Relaxed crystal structures

BiZn2RhO5 (Pmmm), relaxed in r2SCAN+rVV10:
{"group": "Pmmm", "cell": {"a": 3.158, "b": 3.781, "c": 9.273}, "sites": [["Bi", "1a", 0, 0, 0], ["Zn", "2t", 0.5, 0.5, 0.2841], ["Rh", "1c", 0, 0, 0.5], ["O", "1g", 0, 0.5, 0.5], ["O", "2r", 0, 0.5, 0.1557], ["O", "2s", 0.5, 0, 0.3588]]}

BiZn2RhO5 (Cmcm), relaxed in r2SCAN+rVV10:
{"group": "Cmcm", "cell": {"a": 3.149, "b": 9.97, "c": 12.818}, "sites": [["Rh", "4a", 0, 0, 0], ["Zn", "8f", 0, 0.2657, 0.1065], ["Bi", "4c", 0, 0.5177, 0.25], ["O", "4c", 0, 0.1819, 0.25], ["O", "8f", 0, 0.373, 0.544], ["O", "8f", 0, 0.1037, 0.6355]]}

BiZn2RhO5 (P21/m), relaxed in r2SCAN+rVV10:
{"group": "P2_1/m", "cell": {"a": 5.268, "b": 3.263, "c": 13.64, "beta": 99.8}, "sites": [["Rh", "2e", 0.2483, 0.25, -0.001], ["O", "2e", 0.9416, 0.25, 0.0751], ["O", "2e", 0.4387, 0.75, 0.0696], ["Zn", "2e", 0.0284, 0.25, 0.223], ["Zn", "2e", 0.511, 0.75, 0.2117], ["O", "2e", 0.3926, 0.25, 0.2629], ["O", "2e", 0.8803, 0.75, 0.2806], ["Bi", "2e", 0.7615, 0.25, 0.4143], ["O", "2e", 0.1952, 0.25, 0.473]]}

BiRhO3 (Cmcm), relaxed in r2SCAN+rVV10:
{"group": "Cmcm", "cell": {"a": 3.264, "b": 9.863, "c": 7.472}, "sites": [["Rh", "4a", 0, 0, 0], ["Bi", "4c", 0, 0.2595, 0.25], ["O", "4c", 0, 0.9192, 0.25], ["O", "8f", 0, 0.6291, 0.0301]]}

BiZn2RhO5 (Cmcm), relaxed in r2SCAN+rVV10:
{"group": "Cmcm", "cell": {"a": 3.257, "b": 70.963, "c": 7.581}, "sites": [["Zn", "4c", 0, 0.3841, 0.25], ["O", "4c", 0, 0.8985, 0.25], ["Zn", "8f", 0, 0.9182, 0.067], ["O", "4c", 0, 0.9384, 0.25], ["Zn", "4c", 0, 0.4529, 0.25], ["O", "8f", 0, 0.4728, 0.0655], ["Zn", "4c", 0, 0.493, 0.25], ["O", "4c", 0, 0.0075, 0.25], ["Zn", "8f", 0, 0.0279, 0.0685], ["O", "4c", 0, 0.0486, 0.25], ["Zn", "4c", 0, 0.5636, 0.25], ["O", "8f", 0, 0.5834, 0.0659], ["Bi", "4c", 0, 0.6119, 0.25], ["O", "4c", 0, 0.1364, 0.25], ["Rh", "8f", 0, 0.1466, 0.005], ["O", "8f", 0, 0.629, 0.9767], ["O", "8f", 0, 0.6646, 0.0295], ["O", "4c", 0, 0.843, 0.25], ["Bi", "4c", 0, 0.3208, 0.25], ["Bi", "4c", 0, 0.1824, 0.25], ["O", "4c", 0, 0.7048, 0.25], ["Rh", "8f", 0, 0.7155, -0.0001], ["O", "8f", 0, 0.1976, 0.9713], ["O", "8f", 0, 0.2335, 0.0282], ["O", "4c", 0, 0.2737, 0.25], ["Bi", "4c", 0, 0.7514, 0.25]]}

BiZn2RhO5 (Cm), relaxed in r2SCAN+rVV10:
{"group": "Cm", "cell": {"a": 70.711, "b": 3.259, "c": 7.523, "beta": 85.83}, "sites": [["Zn", "2a", 0.0097, 0, 0.98], ["Zn", "2a", 0.0107, 0, 0.4564], ["O", "2a", 0.4951, 0, 0.4415], ["Zn", "2a", 0.4792, 0, 0.2436], ["Zn", "2a", 0.4814, 0, 0.6623], ["O", "2a", 0.9688, 0, 0.7203], ["O", "2a", 0.9825, 0, 0.0927], ["Zn", "2a", 0.9493, 0, 0.5361], ["Zn", "2a", 0.9588, 0, 0.9699], ["O", "2a", 0.4436, 0, -0.0002], ["O", "2a", 0.4539, 0, 0.3925], ["Zn", "2a", 0.423, 0, 0.8336], ["Zn", "2a", 0.4318, 0, 0.2435], ["O", "2a", 0.917, 0, 0.2874], ["O", "2a", 0.9257, 0, 0.6871], ["Zn", "2a", 0.8964, 0, 0.1215], ["Zn", "2a", 0.9043, 0, 0.5301], ["O", "2a", 0.3897, 0, 0.5759], ["O", "2a", 0.3985, 0, 0.9751], ["Zn", "2a", 0.3687, 0, 0.4151], ["Zn", "2a", 0.3769, 0, 0.8169], ["O", "2a", 0.8617, 0, 0.8571], ["O", "2a", 0.8727, 0, 0.271], ["Zn", "2a", 0.84, 0, 0.6937], ["Zn", "2a", 0.8522, 0, 0.1094], ["O", "2a", 0.3376, 0, 0.1562], ["O", "2a", 0.3444, 0, 0.5536], ["Zn", "2a", 0.3194, 0, 0.9821], ["Zn", "2a", 0.3228, 0, 0.3978], ["O", "2a", 0.8087, 0, 0.4257], ["O", "2a", 0.8157, 0, 0.8374], ["O", "2a", 0.2928, 0, 0.0774], ["Rh", "2a", 0.5365, 0, 0.701], ["Rh", "2a", 0.5388, 0, 0.1839], ["O", "2a", 0.5484, 0, 0.4357], ["O", "2a", 0.5259, 0, 0.9524], ["O", "2a", 0.0547, 0, 0.7124], ["O", "2a", 0.057, 0, 0.149], ["O", "2a", 0.0179, 0, 0.695], ["O", "2a", 0.0218, 0, 0.2235], ["Bi", "2a", 0.0706, 0, 0.4258], ["Rh", "2a", 0.1074, 0, 0.6479], ["Rh", "2a", 0.1074, 0, 0.146], ["O", "2a", 0.1185, 0, 0.3895], ["O", "2a", 0.0964, 0, 0.9047], ["O", "2a", 0.6256, 0, 0.6646], ["O", "2a", 0.6257, 0, 0.1052], ["O", "2a", 0.5895, 0, 0.6293], ["O", "2a", 0.5896, 0, 0.1877], ["Bi", "2a", 0.6406, 0, 0.3743], ["Bi", "2a", 0.5737, 0, 0.9214], ["Rh", "2a", 0.6771, 0, 0.6009], ["Rh", "2a", 0.6772, 0, 0.0987], ["O", "2a", 0.6883, 0, 0.3426], ["O", "2a", 0.666, 0, 0.8575], ["O", "2a", 0.1954, 0, 0.6171], ["O", "2a", 0.1954, 0, 0.0573], ["O", "2a", 0.1593, 0, 0.5833], ["O", "2a", 0.1593, 0, 0.1408], ["Bi", "2a", 0.2105, 0, 0.3287], ["Bi", "2a", 0.1433, 0, 0.8735], ["Rh", "2a", 0.2471, 0, 0.5559], ["Rh", "2a", 0.2463, 0, 0.0484], ["O", "2a", 0.2574, 0, 0.2939], ["O", "2a", 0.2353, 0, 0.8092], ["O", "2a", 0.7652, 0, 0.5879], ["O", "2a", 0.7648, 0, -0.0152], ["O", "2a", 0.7291, 0, 0.5339], ["O", "2a", 0.7289, 0, 0.0947], ["Bi", "2a", 0.7813, 0, 0.2828], ["Bi", "2a", 0.7128, 0, 0.8218], ["Bi", "2a", 0.2823, 0, 0.813]]}

BiZn2RhO5 (Cmmm), relaxed in r2SCAN+rVV10:
{"group": "Cmmm", "cell": {"a": 7.706, "b": 17.835, "c": 3.223}, "sites": [["Bi", "4i", 0, 0.1131, 0], ["Zn", "4h", 0.3165, 0, 0.5], ["Zn", "4i", 0, 0.3657, 0], ["Rh", "4f", 0.25, 0.25, 0.5], ["O", "4g", 0.1791, 0, 0], ["O", "4j", 0, 0.2151, 0.5], ["O", "4j", 0, 0.4236, 0.5], ["O", "8p", 0.2298, 0.3206, 0]]}

BiZn2RhO5 (Cm), relaxed in r2SCAN+rVV10:
{"group": "Cm", "cell": {"a": 10.18, "b": 3.235, "c": 52.453, "beta": 87.67}, "sites": [["Rh", "2a", 0, 0, 0], ["Rh", "2a", 0.0197, 0, 0.9299], ["Rh", "2a", 0.034, 0, 0.8592], ["Rh", "2a", 0.0495, 0, 0.7886], ["Rh", "2a", 0.0636, 0, 0.7179], ["Rh", "2a", 0.0794, 0, 0.6472], ["Rh", "2a", 0.093, 0, 0.5765], ["Rh", "2a", 0.1091, 0, 0.506], ["O", "2a", 0.629, 0, 0.0071], ["O", "2a", 0.3777, 0, 0.9932], ["O", "2a", 0.6479, 0, 0.9254], ["O", "2a", 0.391, 0, 0.9342], ["O", "2a", 0.6603, 0, 0.8636], ["O", "2a", 0.4074, 0, 0.8548], ["O", "2a", 0.678, 0, 0.7842], ["O", "2a", 0.4214, 0, 0.793], ["O", "2a", 0.6899, 0, 0.7223], ["O", "2a", 0.437, 0, 0.7135], ["O", "2a", 0.7078, 0, 0.6429], ["O", "2a", 0.4512, 0, 0.6517], ["O", "2a", 0.7192, 0, 0.581], ["O", "2a", 0.4659, 0, 0.5723], ["O", "2a", 0.7354, 0, 0.5011], ["O", "2a", 0.4859, 0, 0.5128], ["O", "2a", 0.0947, 0, 0.9653], ["Bi", "2a", 0.7493, 0, 0.9654], ["O", "2a", 0.9459, 0, 0.8946], ["Bi", "2a", 0.2896, 0, 0.8949], ["O", "2a", 0.1228, 0, 0.8239], ["Bi", "2a", 0.7789, 0, 0.8242], ["O", "2a", 0.9754, 0, 0.7533], ["Bi", "2a", 0.3192, 0, 0.7536], ["O", "2a", 0.1526, 0, 0.6826], ["Bi", "2a", 0.8086, 0, 0.6829], ["O", "2a", 1.0054, 0, 0.6119], ["Bi", "2a", 0.3491, 0, 0.6123], ["O", "2a", 0.1824, 0, 0.541], ["Bi", "2a", 0.8399, 0, 0.5418], ["O", "2a", 0.035, 0, 0.468], ["Bi", "2a", 0.3772, 0, 0.4729], ["O", "2a", 0.891, 0, 0.0336], ["Zn", "2a", 0.2708, 0, 0.0266], ["O", "2a", 0.1898, 0, 0.0626], ["Zn", "2a", 0.0092, 0, 0.0586], ["Zn", "2a", 0.7325, 0, 0.0823], ["O", "2a", 0.9162, 0, 0.0917], ["Zn", "2a", 0.4541, 0, 0.1115], ["O", "2a", 0.6431, 0, 0.1164], ["Zn", "2a", 0.177, 0, 0.1366], ["O", "2a", 0.363, 0, 0.1446], ["Zn", "2a", 0.8987, 0, 0.1644], ["O", "2a", 0.0873, 0, 0.1702], ["Zn", "2a", 0.6219, 0, 0.1903], ["O", "2a", 0.8086, 0, 0.1977], ["Zn", "2a", 0.3438, 0, 0.2176], ["O", "2a", 0.532, 0, 0.2238], ["Zn", "2a", 0.0671, 0, 0.2437], ["O", "2a", 0.2539, 0, 0.2511], ["Zn", "2a", 0.7887, 0, 0.2711], ["O", "2a", 0.977, 0, 0.2771], ["Zn", "2a", 0.5125, 0, 0.297], ["O", "2a", 0.699, 0, 0.3046], ["Zn", "2a", 0.2334, 0, 0.3247], ["O", "2a", 0.4221, 0, 0.3303], ["Zn", "2a", 0.958, 0, 0.35], ["O", "2a", 0.1438, 0, 0.3583], ["Zn", "2a", 0.678, 0, 0.3786], ["O", "2a", 0.8673, 0, 0.3831], ["Zn", "2a", 0.4033, 0, 0.4027], ["O", "2a", 0.5871, 0, 0.4124], ["Zn", "2a", 0.1255, 0, 0.4322], ["O", "2a", 0.3122, 0, 0.435]]}

BiZn2RhO5 (Pmc21), relaxed in r2SCAN+rVV10:
{"group": "Pmc2_1", "cell": {"a": 32.281, "b": 5.287, "c": 5.331}, "sites": [["Bi", "4c", 0.183, 0.2152, 0], ["Bi", "4c", 0.2766, 0.2059, 0.4182], ["Zn", "2a", 0, 0.2198, 0.3794], ["Zn", "2b", 0.5, 0.1734, 0.4023], ["Zn", "4c", 0.3492, 0.321, 0.8966], ["Zn", "4c", 0.3971, 0.1763, 0.403], ["Zn", "4c", 0.4494, 0.3269, 0.9005], ["Rh", "4c", 0.0569, 0.2539, 0.906], ["Rh", "4c", 0.1028, 0.2564, 0.4759], ["O", "2a", 0, 0.1299, 0.0177], ["O", "2b", 0.5, 0.1738, 0.0334], ["O", "4c", 0.0453, 0.4, 0.5572], ["O", "4c", 0.0798, 0.0483, 0.1911], ["O", "4c", 0.116, 0.3968, 0.8229], ["O", "4c", 0.1601, 0.1385, 0.3926], ["O", "4c", 0.2294, 0.0326, 0.7125], ["O", "4c", 0.3005, 0.1453, 0.0312], ["O", "4c", 0.3458, 0.3327, 0.5291], ["O", "4c", 0.3991, 0.1707, 0.0341], ["O", "4c", 0.4488, 0.3258, 0.5317]]}
